Relaxed structures: BaPb on amorphous ZrO2

The learned potential PET-MAD made the oxide and the electrode by melting and quenching. DFT then relaxed the atoms toward forces of 0.1 eV/Å.

A periodic stack of oxide and electrode (Ba13O84Pb13Zr42), relaxed in r2SCAN:
152
Lattice="10.5 0 0 0 10.5 0 0 0 26.5299" pbc="T T T"
Zr 3.445 2.743 0.06
Zr 1.149 6.062 0.088
Zr 3.45 9.655 0.132
Zr 9.74 9.61 0.417
Zr 10.045 2.626 0.717
O 4.688 8.167 0.889
Zr 6.851 1.122 0.956
O 7.521 6.69 0.987
O 0.156 7.856 1.108
O 5.394 2.734 1.171
O 0.478 4.373 1.228
O 3.297 0.857 1.294
O 0.188 0.72 1.366
O 8.107 3.062 1.358
O 8.082 9.582 1.536
Zr 6.814 4.71 1.743
O 4.92 5.779 1.766
O 2.955 3.223 2.039
O 2.18 6.277 2.06
O 2.543 9.038 2.057
Zr 3.946 7.417 2.611
Zr 1.776 0.619 2.676
Zr 7.558 7.845 2.682
O 6.198 0.942 2.92
Zr 1.542 4.352 3.084
Zr 0.898 7.729 3.095
Zr 4.602 2.503 3.163
O 7.928 5.773 3.152
O 0.554 2.541 3.415
O 6.036 3.962 3.57
O 5.662 8.003 3.642
O 9.399 8.054 3.593
O 0.863 9.752 3.828
O 0.386 5.843 3.92
O 3.174 1.117 4.083
O 8.925 0.797 4.178
O 2.733 7.573 4.319
O 3.141 4.101 4.402
Zr 8.921 6.258 4.832
Zr 6.991 0.708 4.873
O 5.341 2.082 5.122
Zr 9.844 2.447 5.229
O 8.79 4.209 5.158
Zr 9.88 9.65 5.265
Zr 6.614 3.925 5.559
Zr 6.225 7.97 5.602
O 7.869 9.279 5.551
Zr 3.809 0.611 5.936
O 0.336 7.926 5.91
O 5.518 10.042 5.856
O 7.71 2.193 6.054
O 7.149 6.113 6.075
O 0.949 3.267 6.207
Zr 2.458 7.683 6.28
O 10.273 0.728 6.392
Zr 2.88 3.969 6.362
O 4.544 7.548 6.643
O 5.032 4.264 6.711
O 2.616 9.693 6.717
O 2.527 5.806 7.141
O 3.284 2.063 7.163
Ba 1.176 1.238 8.414
Ba 4.993 5.912 8.596
Ba 5.629 0.415 10.66
Pb 9.518 10.28 11.22
Pb 3.288 3.452 11.4
Pb 2.203 0.302 11.694
Ba 2.035 7.211 11.925
Pb 5.461 7.648 11.857
Pb 8.85 7.276 11.958
Pb 7.658 1.418 13.118
Ba 0.197 3.256 13.137
Ba 6.732 4.721 13.246
Ba 4.249 0.935 14.494
Pb 3.679 4.243 14.624
Pb 4.156 7.383 14.745
Pb 9.956 6.432 14.839
Ba 7.327 8.837 14.789
Ba 0.27 10.017 14.901
Pb 7.604 1.584 16.148
Pb 1.726 2.458 16.379
Pb 9.544 4.017 16.761
Ba 2.003 5.946 17.349
Ba 6.118 4.876 17.664
Pb 9.077 7.695 17.76
Ba 4.884 9.027 18.225
O 4.159 6.369 18.834
Ba 9.651 0.873 18.986
O 1.428 4.454 19.567
O 5.945 3.439 19.798
Zr 10.081 5.537 19.858
O 6.64 9.009 20.002
O 4.803 0.684 20.142
O 1.367 6.851 20.17
O 9.761 3.205 20.378
O 8.054 5.415 20.449
O 3.401 8.662 20.361
O 1.163 10.212 20.364
Zr 3.498 6.636 20.635
O 7.676 1.467 20.652
Zr 7.629 7.438 20.841
Zr 0.374 8.418 20.848
O 2.647 2.027 20.874
Zr 7.745 3.461 21.021
Zr 4.579 2.896 21.105
Zr 6.414 0.061 21.208
Zr 1.17 3.426 21.167
Zr 3.057 10.489 21.161
O 8.943 9.232 21.25
O 5.505 6.802 21.394
O 3.277 4.548 21.727
O 0.099 5.048 22.043
O 6.097 3.8 22.31
O 4.907 1.493 22.549
O 5.111 9.531 22.514
O 3.15 7.219 22.822
O 8.646 3.145 22.944
O 7.474 7.827 22.892
O 0.342 8.325 22.94
O 2.312 10.295 23.065
Zr 5.288 7.624 23.255
Zr 8.977 9.228 23.294
O 7.377 0.153 23.359
O 1.494 3.069 23.404
Zr 2.891 4.742 23.8
O 10.075 0.486 23.874
Zr 9.884 4.718 23.928
O 7.886 5.341 24.081
Zr 2.091 8.368 24.11
Zr 5.19 0.372 24.231
O 4.721 5.718 24.151
Zr 8.473 1.712 24.329
Zr 6.114 4.065 24.298
Zr 1.505 1.175 24.436
O 1.271 5.756 24.452
O 4.163 3.348 24.631
O 4.056 9.088 24.69
O 6.569 2.167 24.962
O 3.473 1.018 25.237
O 6.064 7.51 25.183
O 9.683 3.142 25.295
O 8.931 8.596 25.296
Zr 7.913 6.774 25.572
O 1.409 9.833 25.641
O 9.764 5.883 25.761
O 2.622 7.475 25.957
O 1.484 2.318 26.171
O 3.01 4.894 26.21
O 6.283 4.975 26.198
O 8.664 0.943 26.32
Zr 4.635 6.372 26.298
O 5.614 0.077 26.361

A periodic stack of oxide and electrode (Ba13O84Pb13Zr42), relaxed in r2SCAN:
152
Lattice="10.5 0 0 0 10.5 0 0 0 26.2877" pbc="T T T"
O 8.196 7.279 0.029
Zr 6.754 1.109 0.089
Zr 2.013 3.375 0.102
O 2.868 1.415 0.384
Zr 6.952 5.561 0.367
Zr 9.26 3.245 0.527
O 0.433 4.632 1.018
Zr 9.086 8.819 1.194
O 3.092 6.642 1.367
O 0.136 2.159 1.538
O 0.147 7.188 1.537
O 7.628 2.634 1.628
O 3.287 3.551 1.83
O 8.558 5.043 1.842
Zr 1.958 8.45 1.754
O 5.563 1.229 1.905
O 0.361 9.72 1.958
O 8.441 0.093 2.234
O 5.883 4.999 2.178
Zr 3.605 1.453 2.316
O 3.328 9.857 2.392
Zr 3.886 5.36 2.72
O 8.145 7.893 2.708
Zr 10.454 5.625 2.888
Zr 10.301 0.896 2.992
Zr 7.418 4.151 3.309
Zr 6.997 0.808 3.44
O 1.798 1.433 3.453
O 5.899 9.543 3.497
O 1.751 5.05 3.72
O 2.259 7.939 3.729
O 4.757 6.992 3.779
O 8.777 1.98 4.016
O 9.286 4.571 4.235
Zr 4.057 8.998 4.195
O 6.353 2.674 4.272
Zr 7.103 8.088 4.357
O 4.116 1.025 4.504
O 10.331 6.977 4.47
O 4.099 4.502 4.668
O 7.028 5.817 4.764
O 7.838 10.034 5.007
O 0.087 0.325 5.166
Zr 2.122 1.048 5.367
Zr 2.1 4.463 5.649
Zr 1.427 7.611 5.617
O 0.767 2.873 5.655
O 2.732 9.551 5.743
Zr 5.07 6.094 5.767
O 5.38 8.174 5.85
Zr 9.429 2.292 5.915
Zr 5.027 2.732 5.853
Zr 9.053 5.81 5.895
O 8.299 7.72 6.04
O 3.028 6.395 6.205
O 3.053 2.65 6.353
O 0.584 5.681 6.527
Zr 9.166 9.558 6.517
O 8.633 3.932 6.752
O 5.475 4.458 6.935
O 0.353 8.574 7.016
O 5.889 1.581 7.134
O 9.177 0.966 7.439
Ba 4.928 9.825 7.835
Ba 7.136 3.148 8.661
Ba 0.419 6.589 9.171
Pb 7.627 7.795 9.243
Ba 0.097 0.433 9.717
Ba 4.339 5.652 10.386
Pb 1.439 3.656 10.779
Pb 4.268 1.889 11.161
Pb 9.433 8.469 12.091
Ba 5.84 9.218 12.25
Ba 7.93 4.758 12.695
Pb 3.1 3.763 13.466
Pb 7.968 1.18 13.786
Ba 0.98 0.852 14.018
Pb 4.94 6.173 14.01
Ba 1.003 6.367 13.98
Pb 4.794 1.353 14.477
Pb 8.29 8.811 15.155
Pb 9.413 3.43 15.563
Pb 6.174 3.908 15.998
Ba 4.436 8.757 16.411
Pb 0.652 8.612 16.66
Ba 2.304 3.46 17.032
Ba 8.983 5.704 18.144
Pb 2.034 0.245 18.416
Ba 8.753 0.923 18.377
O 5.025 8.33 18.927
O 3.508 3.942 19.245
O 0.83 4.537 19.264
O 8.71 8.11 19.295
O 1.92 7.289 19.573
Zr 6.784 8.393 19.943
Zr 0.192 8.567 19.875
O 6.075 2.797 19.959
O 8.856 2.758 20.13
Zr 2.539 5.398 20.234
Zr 3.428 8.626 20.211
Zr 4.244 2.612 20.608
O 7.305 10.171 20.587
O 10.074 10.308 20.704
O 9.017 5.443 20.81
Zr 10.344 3.85 20.897
O 3.519 0.7 21.079
O 3.914 6.656 21.119
O 6.878 6.989 21.326
Zr 7.324 2.96 21.513
O 4.986 8.912 21.581
O 1.569 8.85 21.679
Zr 1.534 0.421 21.795
O 1.24 5.214 21.79
O 3.523 3.997 21.942
O 0.716 2.293 22.124
Zr 8.547 10.002 22.199
O 9.346 8.06 22.336
O 5.474 2.137 22.391
O 8.17 1.457 22.622
O 6.611 4.526 22.637
Zr 5.271 7.076 22.637
Zr 8.426 5.936 22.669
O 9.165 3.838 22.78
Zr 4.983 0.11 22.887
O 10.366 10.492 23.359
O 2.862 0.143 23.518
Zr 2.339 5.078 23.478
Zr 0.539 8.211 23.549
O 6.885 9.682 23.454
Zr 9.789 2.094 23.744
O 2.289 7.164 23.747
O 10.266 6.228 23.833
O 4.316 5.65 23.929
O 7.006 6.885 23.889
Zr 5.129 3.558 23.986
O 4.69 8.366 24.224
O 3.134 3.418 24.631
O 5.379 1.581 24.912
O 0.392 2.947 25.219
Zr 6.691 8.501 25.212
O 8.423 1.982 25.399
Zr 3.727 10.443 25.386
O 1.947 5.462 25.54
Zr 3.582 7.014 25.549
O 0.013 8.262 25.488
O 6.073 4.138 25.609
O 8.732 4.87 25.598
Zr 10.263 6.192 25.883
O 2.701 8.758 26.147
O 7.986 9.888 26.086
O 5.508 9.891 26.242
O 5.528 6.964 26.282

A periodic stack of oxide and electrode (Ba13O84Pb13Zr42), relaxed in r2SCAN:
152
Lattice="10.5 0 0 0 10.5 0 0 0 25.9757" pbc="T T T"
O 2.735 1.814 0.116
Zr 3.852 3.64 0.314
O 5.523 4.899 0.343
Zr 7.414 9.04 0.269
O 9.158 2.973 0.391
Zr 7.348 1.712 0.454
O 1.582 7.722 0.509
O 5.248 1.991 0.686
O 0.648 0.581 1.023
O 2.651 5.122 1.034
O 9.367 8.317 1.072
O 8.511 0.181 1.151
O 5.91 10.2 1.304
O 7.822 5.524 1.43
O 3.051 9.968 1.358
Zr 5.785 6.387 1.717
O 0.989 2.987 1.837
O 0.04 5.486 1.818
O 4.402 7.806 1.926
O 7.052 7.971 2.247
Zr 2.292 1.295 2.285
O 7.33 2.675 2.309
Zr 2.129 8.337 2.396
O 3.649 3.151 2.461
Zr 9.404 3.466 2.501
Zr 9.027 6.839 2.599
Zr 9.924 10.095 2.563
Zr 1.982 4.53 3.018
Zr 5.241 9.326 3.142
Zr 5.539 2.112 3.177
O 1.464 10.178 3.323
O 4.076 0.614 3.362
O 2.274 6.509 3.402
O 0.118 8.069 3.363
O 9.775 1.678 3.455
O 5.642 5.742 3.565
O 8.563 4.914 3.664
O 6.514 0.438 3.893
O 0.278 4.022 4.233
O 3.492 8.662 4.226
O 2.104 1.946 4.386
O 8.962 9.727 4.351
O 8.516 7.046 4.813
O 5.464 2.933 4.958
O 2.855 4.649 4.972
O 6.119 8.582 4.966
Zr 6.28 6.523 5.22
Zr 2.485 10.29 5.2
Zr 0.194 2.119 5.324
Zr 2.673 6.768 5.372
Zr 9.348 5.146 5.482
Zr 10.172 8.444 5.542
Zr 7.402 10.044 5.537
O 0.504 0.186 5.822
O 0.415 6.404 5.787
Zr 3.378 2.938 6.004
O 8.967 3.106 6.101
O 1.752 8.503 6.051
O 4.528 6.575 6.245
O 7.249 5.112 6.298
O 3.606 0.877 6.422
Zr 6.821 3.052 6.623
O 6.868 1.032 6.796
O 1.507 2.85 6.812
O 8.701 9.019 6.836
O 4.793 3.337 7.42
Ba 4.834 0.871 8.757
Ba 4.909 5.603 8.926
Ba 0.798 2.612 9.251
Pb 1.282 6.196 9.435
Ba 8.621 9.233 9.43
Pb 7.729 2.931 9.732
Pb 8.73 5.829 9.893
Pb 1.865 9.297 9.985
Pb 4.682 8.829 11.298
Pb 2.693 4.125 11.799
Pb 5.524 2.723 11.897
Pb 10.304 0.108 12.109
Ba 9.685 3.372 12.789
Ba 6.33 6.016 12.863
Ba 0.454 7.324 12.957
Ba 7.096 10.392 13.478
Ba 2.978 0.807 13.682
Pb 3.566 7.804 14.253
Pb 2.755 4.819 14.822
Pb 10.136 0.22 15.488
Pb 8.157 8.255 16.29
Pb 5.04 9.502 16.332
Ba 1.368 7.916 17.169
Ba 5.531 6.087 17.537
Ba 2.256 1.601 17.945
Ba 7.271 0.761 18.229
O 1.39 5.976 18.948
O 6.64 3.593 19.048
O 3.746 4.229 19.25
O 4.675 1.167 19.274
O 2.263 9.713 19.255
O 4.067 7.401 19.4
Zr 4.403 9.453 19.621
O 10.064 8.102 19.716
O 6.431 9.205 19.9
O 0.508 1.276 20.072
Zr 4.901 2.932 20.166
Zr 2.972 5.939 20.188
O 9.584 4.165 20.292
Zr 7.649 4.619 20.373
Zr 10.492 6.127 20.405
Zr 0.587 9.695 20.444
Zr 8.013 8.053 20.599
O 6.554 6.363 20.716
Zr 0.182 2.754 21.373
O 1.721 7.251 21.372
O 1.377 4.56 21.457
O 9.139 9.736 21.561
O 4.13 10.056 21.646
O 6.296 3.668 21.69
O 3.972 2.375 21.909
O 4.012 5.275 21.897
O 9.211 6.72 21.938
O 1.47 9.789 22.195
O 6.731 0.769 22.41
O 9.192 2.161 22.438
Zr 5.703 6.31 22.522
O 7.053 8.167 22.64
Zr 2.827 0.684 22.839
O 1.567 2.299 22.88
O 4.378 7.784 22.93
Zr 2.628 4.204 23.148
Zr 5.598 9.564 23.127
Zr 8.7 0.351 23.239
Zr 2.258 7.936 23.243
Zr 5.813 2.434 23.276
O 7.225 5.541 23.551
Zr 8.824 7.18 23.871
O 4.574 0.849 23.968
O 2.439 6.038 24.084
O 4.265 3.605 24.237
O 0.449 7.633 24.218
O 2.606 9.718 24.438
O 10.335 0.738 24.529
O 8.92 9.096 24.589
O 7.216 0.365 24.847
O 7.034 3.047 24.774
O 1.451 3.917 24.963
O 9.547 5.583 25.013
O 5.412 9.061 25.063
Zr 7.632 4.918 25.514
O 7.31 7.129 25.465
Zr 0.563 2.203 25.729
Zr 0.347 9.312 25.746
Zr 1.021 5.891 25.777
Zr 4.315 0.071 25.948

A periodic stack of oxide and electrode (Ba13O84Pb13Zr42), relaxed in r2SCAN:
152
Lattice="10.5 0 0 0 10.5 0 0 0 25.55" pbc="T T T"
O 8.63 2.571 0.094
Zr 7.663 5.292 0.114
Zr 0.362 7.031 0.071
Zr 6.653 1.583 0.174
Zr 7.253 8.547 0.17
Zr 3.939 6.233 0.272
O 8.074 10.378 0.32
Zr 3.937 9.759 0.411
O 2.089 5.762 0.763
O 0.243 3.612 1.22
O 10.345 0.952 1.331
O 8.211 7.094 1.256
O 3.479 7.993 1.384
O 5.034 0.931 1.518
O 10.499 8.791 1.484
O 2.579 0.228 1.585
O 5.815 8.903 1.778
O 2.851 3.439 1.931
O 7.816 4.382 1.98
O 5.047 5.804 2.001
O 0.09 6.289 2.034
O 7.343 1.614 2.236
Zr 9.188 2.578 2.156
Zr 1.405 4.732 2.542
Zr 3.544 1.833 2.724
Zr 0.83 10.373 2.683
Zr 9.393 7.534 3.065
Zr 4.471 7.557 3.143
Zr 6.49 10.433 3.075
Zr 6.399 4.831 3.341
O 8.229 9.322 3.366
O 9.864 1.193 3.717
O 10.065 3.796 3.698
O 2.726 6.279 3.651
O 4.907 3.382 3.794
O 1.971 1.19 3.918
O 7.801 6.401 4.012
O 4.829 0.784 4.169
O 0.242 9.01 4.206
O 5.674 8.782 4.374
O 2.042 3.81 4.544
O 5.269 6.128 4.671
O 10.373 6.477 4.739
O 7.31 3.771 4.882
O 7.296 0.793 4.995
Zr 0.511 2.402 4.985
Zr 1.799 7.636 5.049
Zr 3.586 4.893 5.25
Zr 9.037 10.245 5.165
Zr 5.782 2.273 5.376
Zr 9.062 4.99 5.379
Zr 6.818 7.439 5.759
Zr 4.416 9.729 5.813
O 10.328 0.861 6.238
O 2.666 6.269 6.318
O 8.289 8.732 6.26
O 2.622 9.023 6.304
O 10.054 3.596 6.359
O 4.649 3.668 6.462
O 7.912 6.033 6.734
O 4.955 0.959 6.771
O 5.38 8.283 6.911
Ba 3.357 7.538 8.54
Ba 10.068 1.81 8.615
Ba 4.093 2.484 8.745
Ba 9.032 7.321 8.788
Pb 1.298 4.915 9.496
Pb 2.079 10.357 10.403
Pb 9.309 4.178 11
Pb 4.784 5.295 11.457
Pb 8.148 9.44 11.853
Pb 7.681 6.363 12.412
Ba 2.309 3.031 12.622
Ba 0.897 7.195 12.616
Ba 4.537 8.901 12.625
Pb 0.065 0.535 12.668
Ba 7.077 2.191 13.112
Pb 9.66 4.416 14.016
Pb 4.151 5.519 14.482
Pb 7.4 8.972 14.822
Pb 2.198 10.448 14.86
Pb 1.454 5.318 15.878
Ba 7.139 5.508 16.01
Ba 10.415 2.098 16.484
Pb 7.132 1.046 16.586
Ba 3.874 2.565 16.818
Ba 4.392 8.536 16.927
Ba 10.181 8.246 17.039
O 7.727 5.318 18.448
O 5.386 6.612 18.55
O 0.931 2.516 18.987
O 8.336 8.429 19.147
O 0.78 9.491 19.078
O 0.525 6.385 19.213
O 3.256 0.931 19.34
O 5.699 9.437 19.309
Zr 7.493 10.287 19.316
O 5.028 3.712 19.417
O 3.192 8.005 19.379
Zr 7.164 3.673 19.598
Zr 7.171 6.802 19.699
Zr 0.556 4.425 19.77
Zr 4.016 6.141 19.881
Zr 1.017 0.781 20.099
O 7.364 1.664 20.1
O 9.193 3.778 20.273
O 2.619 4.517 20.325
Zr 1.192 7.954 20.277
Zr 4.031 9.777 20.353
Zr 3.74 2.584 20.516
O 9.671 0.632 20.696
O 5.507 6.33 21.176
O 2.182 9.685 21.344
O 4.675 0.965 21.561
O 1.956 1.917 21.598
O 2.738 6.9 21.613
O 8.245 6.977 21.578
O 7.347 10.087 21.663
O 6.966 3.444 21.766
O 0.384 5.053 21.75
Zr 8.364 1.629 21.982
Zr 8.58 4.945 22
O 0.249 8.255 22.063
O 4.675 8.79 22.101
O 3.863 3.484 22.354
Zr 2.226 5.121 22.635
Zr 8.84 8.754 22.59
O 9.319 3.144 23.01
Zr 5.714 10.356 23.004
Zr 5.552 6.989 23.186
Zr 2.341 8.517 23.179
O 9.29 0.132 23.335
Zr 5.66 3.573 23.443
O 6.862 1.59 23.548
O 7.065 5.319 23.494
Zr 2.681 1.849 23.562
O 6.888 8.508 23.589
O 4.327 5.388 23.872
O 1.625 6.604 23.932
O 1.783 3.717 24.03
O 3.269 10.336 23.988
O 4.512 2.105 24.428
O 4.012 7.891 24.437
O 0.869 1.393 24.489
O 9.224 8.255 24.59
Zr 10.394 3.254 24.772
O 1.214 8.943 24.821
O 9.601 5.385 24.931
O 5.735 10.171 25.032
Zr 10.121 10.287 25.194
O 6.139 6.735 25.309
O 6.286 3.673 25.415

A periodic stack of oxide and electrode (Ba13O84Pb13Zr42), relaxed in r2SCAN:
152
Lattice="10.5 0 0 0 10.5 0 0 0 26.6878" pbc="T T T"
Zr 2.595 2.625 0.046
Zr 10.265 0.054 0.15
Zr 7.994 3.248 0.344
Zr 10.438 5.689 0.394
O 3.927 4.099 0.842
O 6.201 9.727 0.801
O 4.147 1.424 0.944
O 1.232 4.071 0.934
O 1.36 1.258 1.088
O 9.313 1.725 1.141
O 3.526 9.21 1.126
O 6.652 1.82 1.182
O 1.583 6.654 1.28
O 4.216 6.651 1.25
O 6.492 4.47 1.495
O 6.968 7.372 1.647
O 9.083 9.511 1.576
O 9.161 4.285 1.746
O 9.641 6.672 2.081
Zr 2.721 5.186 2.221
Zr 5.215 8.42 2.185
Zr 0.327 2.746 2.34
Zr 5.121 2.85 2.268
Zr 2.823 0.276 2.362
Zr 7.865 5.771 2.643
Zr 7.885 0.685 2.773
O 1.213 9.429 3.001
Zr 9.987 8.353 3.162
O 6.376 9.888 3.372
O 4.08 1.524 3.537
O 1.501 1.502 3.67
O 6.573 2.233 3.662
O 1.14 4.306 3.655
O 4.241 4.34 3.661
O 3.786 9.441 3.674
O 9.368 1.923 3.784
O 2.737 6.557 3.83
O 5.659 7.341 4.043
O 8.351 7.091 4.235
O 7.73 4.604 4.381
O 9.025 9.71 4.364
Zr 2.821 2.875 4.753
O 0.554 7.482 4.751
Zr 2.34 8.576 4.795
Zr 5.503 0.865 5.042
Zr 7.189 8.738 4.96
Zr 4.428 6.029 5.057
Zr 0.214 0.888 5.206
Zr 1.119 5.595 5.192
Zr 7.93 2.567 5.337
O 2.827 4.747 5.923
O 1.283 9.878 5.929
O 4.149 2.086 6.044
O 1.186 2.487 5.982
Zr 7.981 5.743 6.064
O 3.428 7.505 6.128
O 5.79 9.668 6.1
O 10.042 5.434 6.408
O 9.238 1.317 6.529
O 5.824 5.717 6.477
O 7.767 7.742 6.727
O 7.831 3.858 6.972
Ba 5.3 3.466 7.837
Ba 9.357 9.501 7.928
Ba 10.265 3.288 8.001
Ba 5.205 8.068 8.011
Pb 1.752 0.473 10.069
Pb 6.936 9.676 10.65
Pb 6.574 6.343 10.95
Pb 4.42 0.95 11.371
Pb 0.302 2.797 11.603
Ba 7.263 2.903 11.795
Pb 9.652 10.484 11.924
Ba 9.848 6.883 11.974
Ba 3.567 4.583 12.496
Ba 1.989 9.851 13.829
Pb 6.639 6.106 14.158
Ba 6.793 9.688 14.34
Pb 4.097 1.818 14.629
Pb 1.577 6.472 14.576
Ba 10.496 3.348 15.189
Pb 6.75 3.18 15.338
Pb 9.231 6.974 15.57
Pb 4.23 7.607 15.571
Pb 3.46 4.667 16.322
Ba 6.458 5.965 17.899
Ba 1.095 7.587 18.181
Ba 4.877 1.427 18.274
O 2.541 0.888 19.683
O 3.174 7.578 19.974
O 0.078 6.572 20.231
O 7.079 7.029 20.182
O 7.034 1.474 20.294
O 4.945 5.222 20.253
O 1 9.17 20.389
O 5.095 10.026 20.361
O 1.867 4.351 20.46
Zr 2.989 9.534 20.628
O 8.293 4.54 20.687
Zr 1.837 2.292 20.941
O 10.305 2.778 20.921
Zr 3.18 5.81 20.986
Zr 6.606 8.747 21.064
Zr 10.25 4.936 21.268
Zr 6.539 5.449 21.412
Zr 8.265 2.529 21.461
O 3.779 2.28 21.627
O 8.688 8.932 21.619
Zr 0.048 8.068 21.741
Zr 5.638 1.224 21.793
O 6.273 3.395 21.949
O 5.383 7.582 22.212
O 1.867 6.861 22.402
O 2.945 9.992 22.502
O 6.684 10.101 22.612
O 9.514 6.374 22.685
O 3.546 4.78 22.823
O 9.239 1.31 23.021
O 1.625 1.846 22.991
O 0.696 4.399 23.033
O 8.604 3.765 23.332
O 6.59 5.57 23.45
O 0.181 9.339 23.418
Zr 8.586 9.949 23.499
Zr 3.501 2.778 23.651
O 5.269 1.686 23.796
Zr 6.615 3.354 24.039
Zr 2.067 5.643 24.024
Zr 10.392 2.819 24.091
Zr 5.166 7.999 24.235
O 7.741 7.98 24.201
Zr 8.382 6.035 24.343
Zr 1.904 10.279 24.274
O 3.341 8.807 24.797
O 2.075 3.671 25
O 4.815 3.75 25.133
O 5.953 9.663 25.058
O 3.243 1.217 25.234
O 3.741 6.367 25.234
O 0.446 1.202 25.258
O 7.255 1.96 25.463
O 1.049 6.529 25.507
O 8.759 9.938 25.607
O 9.718 4.019 25.75
O 7.182 4.65 25.704
O 6.03 7.155 25.87
Zr 5.607 0.805 26.116
O 8.87 6.771 26.227
O 1.243 9.319 26.218
Zr 5.259 5.331 26.443
Zr 7.541 8.449 26.464
Zr 2.652 7.769 26.579

A periodic stack of oxide and electrode (Ba13O84Pb13Zr42), relaxed in r2SCAN:
152
Lattice="10.5 0 0 0 10.5 0 0 0 25.5838" pbc="T T T"
O 10.246 8.129 0.292
O 0.432 5.046 0.373
Zr 7.935 1.685 0.545
Zr 6.788 8.279 0.508
Zr 4.015 10.209 0.492
Zr 3.619 3.08 0.679
O 5.594 6.558 0.888
O 7.278 3.748 1.04
O 7.271 10.193 1.069
O 1.696 2.565 1.207
O 9.655 2.638 1.365
O 2.139 10.15 1.424
Zr 0.189 6.573 1.497
O 2.049 7.431 1.632
O 4.559 1.41 1.737
O 4.862 8.81 1.675
O 3.866 4.64 1.884
O 10.243 10.489 2.053
Zr 3.965 6.99 2.229
O 7.964 7.991 2.424
O 9.208 5.454 2.545
O 7.642 1.6 2.702
Zr 0.64 1.987 2.817
Zr 8.353 9.933 2.805
Zr 8.139 3.737 2.932
Zr 1.421 9.15 3.137
O 0.08 7.565 3.429
Zr 5.582 1.196 3.61
O 5.744 3.23 3.785
O 2.437 5.868 3.766
O 5.022 6.36 3.789
O 3.228 8.601 3.79
O 2.319 2.858 3.856
O 6.574 9.951 3.895
O 9.86 3.106 4.03
Zr 3.882 4.389 4.027
Zr 8.662 6.715 4.119
O 1.19 0.465 4.214
O 7.5 5.017 4.448
O 9.119 9.837 4.715
O 3.981 0.611 4.779
Zr 1.514 6.519 5.346
O 1.248 8.65 5.483
Zr 2.6 1.927 5.639
O 9.967 5.943 5.561
O 7.45 7.633 5.55
O 6.609 1.393 5.655
Zr 5.499 6.782 5.675
Zr 3.401 9.275 5.753
Zr 6.282 3.644 5.886
Zr 7.226 9.934 5.855
O 4.156 3.189 6.026
Zr 10.23 3.824 6.087
O 1.669 4.604 6.098
Zr 0.119 10.322 6.132
O 3.436 7.118 6.212
O 0.457 1.901 6.321
O 5.36 8.974 6.334
O 8.293 3.689 6.709
O 2.297 0.144 6.779
O 5.99 5.399 7.041
O 8.803 10.318 7.156
Ba 8.272 6.246 8.073
Ba 3.52 4.924 8.233
Ba 8.236 1.89 8.602
Pb 0.84 7.675 9.517
Pb 0.374 4.241 9.551
Ba 1.05 0.608 10.396
Pb 5.188 2.093 10.36
Ba 5.187 8.962 11.191
Pb 5.267 5.337 11.337
Pb 8.739 8.388 11.397
Pb 7.895 1.07 12.091
Ba 8.614 4.58 12.13
Ba 1.84 6.842 12.757
Ba 3.497 2.776 13.284
Pb 1.597 10.427 14.126
Pb 9.588 8.709 14.45
Ba 6.614 6.558 14.484
Pb 6.745 10.246 14.721
Pb 6.66 2.98 14.823
Pb 4.005 8.884 14.846
Pb 10.189 5.541 15.545
Ba 9.715 1.821 16.451
Pb 7.728 4.772 17.341
Ba 4.852 1.391 17.447
Ba 1.272 8.548 17.398
Ba 5.376 7.524 18.099
Zr 0.352 4.956 18.405
O 2.01 6.125 18.35
O 0.634 2.943 18.571
O 7.664 8.211 18.912
O 7.992 1.161 19.182
O 3.208 8.548 19.402
O 5.51 10.082 19.445
O 0.379 0.053 19.552
O 3.016 1.358 19.614
O 5.418 2.916 19.637
O 10.059 6.247 19.666
Zr 7.43 3.036 19.805
Zr 7.445 9.899 19.977
O 4.574 5.825 20.072
Zr 2.736 6.574 20.168
Zr 0.469 1.972 20.326
Zr 8.282 6.752 20.312
Zr 3.779 10.126 20.512
Zr 3.64 3.044 20.61
O 9.428 3.301 20.711
O 2.111 4.633 20.73
O 7.285 4.91 20.902
O 8.907 8.644 21.053
O 1.37 7.812 21.233
Zr 0.172 9.483 21.239
O 6.427 7.467 21.282
O 1.833 2.449 21.848
O 9.843 0.826 21.871
O 2.069 10.216 21.909
O 4.322 1.472 21.993
Zr 5.555 5.7 21.962
O 6.982 10.224 21.989
O 7.336 2.347 22.056
O 4.207 8.993 22.209
O 4.297 4.007 22.334
O 3.349 6.449 22.359
Zr 8.715 4.065 22.528
O 8.924 6.182 22.456
Zr 2.042 4.823 22.901
Zr 2.316 8.166 23.041
Zr 6.068 8.627 22.986
Zr 8.333 0.738 23.212
O 0.147 4.198 23.238
Zr 2.54 1.143 23.303
Zr 5.571 2.562 23.364
O 6.794 4.411 23.383
O 0.164 9.048 23.436
O 1.194 6.605 23.749
O 5.762 6.711 23.738
Zr 9.49 7.372 23.979
O 7.874 8.739 24.102
O 8.897 2.767 24.275
O 0.985 1.309 24.518
O 6.733 1.35 24.492
O 2.402 3.604 24.487
O 2.526 9.64 24.551
O 4.014 1.405 24.706
O 5.36 9.22 24.83
O 5.061 3.764 25.013
O 9.205 0.384 25.083
Zr 0.308 3.23 25.176
Zr 6.529 5.195 25.323
O 8.131 6.513 25.378
Zr 0.534 10.03 25.51
